Relaxed surfaces of AuAgSc2O4 (P2/c)

Miller indices refer to the conventional cell with roughly a = 6.4 Å, b = 6.4 Å, c = 5.5 Å, beta = 106.8°. A slab's termination, or an adsorbate's site, needn't be the most stable one. Unless it was free, the lattice is the bulk crystal's, which may come from another functional.

A (001) slab (4 Ag, 4 Au, 16 O and 8 Sc atoms), relaxed in r2SCAN+rVV10:
32
Lattice="6.4231 0 0 0 6.397 0 0 0 24.0769" pbc="T T F"
O 5.649 2.401 7.512
O 5.717 5.586 7.621
Sc 4.612 3.971 8.149
Sc 4.653 0.821 8.166
Ag 1.189 2.39 8.194
Au 1.231 5.59 8.155
O 3.236 2.375 8.615
O 3.218 5.613 8.569
O 4.855 0.8 10.197
O 4.798 4.002 10.15
Sc 3.512 2.418 10.678
Sc 3.516 5.579 10.669
Au 0.382 0.811 10.768
Ag 0.372 4.02 10.767
O 2.328 0.792 11.332
O 2.374 4.01 11.345
O 4.049 2.387 12.732
O 4.095 5.605 12.745
Ag 6.051 2.377 13.31
Au 6.041 5.586 13.309
Sc 2.907 0.818 13.408
Sc 2.911 3.979 13.399
O 1.625 2.395 13.927
O 1.568 5.597 13.88
O 3.206 0.784 15.508
O 3.187 4.022 15.462
Au 5.192 0.807 15.922
Sc 1.811 2.426 15.928
Ag 5.234 4.008 15.883
Sc 1.77 5.576 15.911
O 0.706 0.811 16.456
O 0.774 3.996 16.565

A (12-1) slab (8 Ag, 8 Au, 32 O and 16 Sc atoms), relaxed in r2SCAN+rVV10:
64
Lattice="7.1767 0 0 -1.4644 11.4578 0 0 0 24.0743" pbc="T T F"
O 2.503 1.442 7.518
O 3.907 4.31 7.529
O 5.246 7.203 7.625
O -0.472 10.074 7.596
Sc 4.117 2.433 8.141
Ag 0.728 2.286 8.204
Ag 2.159 5.215 8.177
Sc 5.536 5.267 8.165
Au 3.521 8.066 8.174
Sc -0.24 8.151 8.173
Au 4.973 10.932 8.168
Sc 1.207 11.038 8.154
O 4.665 0.351 8.621
O 6.074 3.216 8.613
O 0.31 6.112 8.56
O 1.752 8.971 8.574
O 3.908 2.525 10.18
O 5.391 5.354 10.169
O -0.372 8.234 10.163
O 1.006 11.128 10.181
Sc 0.072 6.232 10.64
Sc 4.387 0.491 10.704
Au 2.164 3.403 10.748
Sc 5.824 3.368 10.658
Sc 1.494 9.078 10.689
Au 0.729 0.531 10.776
Ag 3.602 6.243 10.786
Ag 5.018 9.135 10.759
O 6.168 1.408 11.344
O 0.424 4.262 11.335
O 1.8 7.137 11.336
O 3.223 10.019 11.337
O 3.912 0.749 12.739
O 5.288 3.624 12.739
O -0.455 6.478 12.731
O 1.025 9.325 12.738
Ag 2.111 1.644 13.288
Au 3.548 4.483 13.327
Au 4.984 7.355 13.298
Ag -0.77 10.209 13.315
Sc 5.64 1.654 13.434
Sc -0.112 4.518 13.416
Sc 1.326 7.395 13.37
Sc 2.754 10.266 13.385
O 0.321 2.533 13.906
O 1.804 5.361 13.894
O 3.242 8.216 13.893
O 4.62 11.11 13.911
O 5.402 1.775 15.514
O -0.361 4.671 15.461
O 1.047 7.536 15.453
O 2.496 10.373 15.501
Sc 0.176 2.62 15.91
Ag 3.553 2.671 15.898
Sc 1.596 5.453 15.933
Ag 4.985 5.601 15.871
Sc 3.04 8.306 15.92
Au -0.726 8.412 15.906
Sc 4.488 11.193 15.901
Au 0.727 11.278 15.9
O 0.466 0.683 16.449
O 1.805 3.577 16.546
O 4.72 9.27 16.478
O 3.209 6.444 16.556

A (12-3) slab (14 Ag, 14 Au, 56 O and 28 Sc atoms), relaxed in r2SCAN+rVV10:
112
Lattice="9.6139 0 0 -2.1939 14.1822 0 0 0 26.1211" pbc="T T F"
O 7.653 3.613 7.476
O 5.152 6.988 7.474
O 6.459 10.775 7.502
O 4.098 14.055 7.479
Ag 6.388 5.289 7.624
Au 5.27 12.409 7.563
Sc 7.002 1.753 7.673
Sc 5.804 8.865 7.678
O 8.329 1.626 9.14
O 5.577 1.924 9.061
Sc 8.89 3.77 9.096
O 0.135 5.524 9.127
Sc 3.923 6.874 9.073
O 7.192 8.75 9.074
O 4.465 8.97 9.115
Sc 7.749 10.847 9.102
O 1.926 12.218 9.103
Sc 2.794 13.967 9.08
Au 9.555 0.011 9.192
Au 4.338 3.524 9.173
O 3.096 5.07 9.195
Ag 8.464 7.108 9.247
O -1.015 12.637 9.179
Ag 3.22 10.638 9.259
Sc 1.562 5.297 10.54
O 2.374 7.326 10.53
Sc 0.515 12.406 10.509
O 3.503 0.184 10.564
O 0.743 3.352 10.575
Au 1.03 8.862 10.593
O -0.303 10.402 10.555
Ag 2.11 1.757 10.671
O 7.655 3.755 10.73
Au 6.396 5.329 10.741
O 5.118 6.89 10.724
Sc 5.837 8.89 10.734
O 6.594 10.814 10.73
O 3.99 14.025 10.697
Sc 6.908 1.782 10.758
Ag 5.303 12.43 10.782
Sc 4.754 0.042 12.221
O 0.227 5.462 12.249
Sc 3.623 7.116 12.241
O -0.891 12.598 12.232
O 8.333 1.546 12.28
O 5.597 1.969 12.302
Sc -0.465 3.519 12.275
Ag 4.242 3.583 12.269
O 2.896 5.194 12.252
Ag 8.516 7.053 12.302
O 7.198 8.659 12.269
O 4.464 9.091 12.302
Sc -1.593 10.596 12.293
Au 3.155 10.668 12.285
O 1.836 12.22 12.265
Au -2.185 14.154 12.287
O 3.413 0.229 13.841
Au 2.123 1.803 13.834
Au 6.397 5.29 13.836
Sc 1.531 5.361 13.828
O 5.089 6.867 13.819
Ag 1.036 8.905 13.819
Sc 0.403 12.439 13.846
O 3.955 13.988 13.82
Sc 6.992 1.733 13.9
O 0.829 3.36 13.889
O 7.716 3.737 13.856
O 2.354 7.299 13.853
Sc 5.929 8.842 13.88
O -0.289 10.495 13.872
O 6.656 10.764 13.869
Ag 5.31 12.375 13.852
Ag 4.249 3.528 15.339
Ag 0.022 0.019 15.45
O 5.562 1.933 15.425
O 2.958 5.143 15.391
Sc 3.715 7.067 15.387
O 4.434 9.067 15.397
Au 3.156 10.629 15.38
O 1.897 12.202 15.391
Sc 2.644 14.175 15.363
Au -1.092 7.095 15.528
O -0.805 12.606 15.546
O 8.243 1.591 15.557
Sc 9.037 3.552 15.612
O 0.241 5.555 15.566
O 7.178 8.632 15.591
Sc -1.624 10.661 15.581
Au 2.191 1.764 16.929
O 0.953 3.321 16.942
Ag 6.332 5.319 16.862
Ag 1.088 8.85 16.874
O 6.456 10.888 16.926
Au 5.214 12.434 16.948
O 3.417 0.15 16.981
Sc 6.758 1.991 17.042
O 7.626 3.739 17.018
Sc 1.803 5.111 17.019
O 5.087 6.988 17.006
O 2.36 7.208 17.047
Sc 5.629 9.084 17.048
O -0.197 10.434 16.994
Sc 0.663 12.188 17.025
O 3.976 14.034 17.06
Sc 4.744 0.022 18.448
Sc 3.748 7.092 18.443
Ag 3.164 10.669 18.497
O 5.454 1.902 18.642
Au 4.282 3.548 18.558
O 3.094 5.182 18.619
O 4.4 8.969 18.647
O 1.899 12.344 18.646
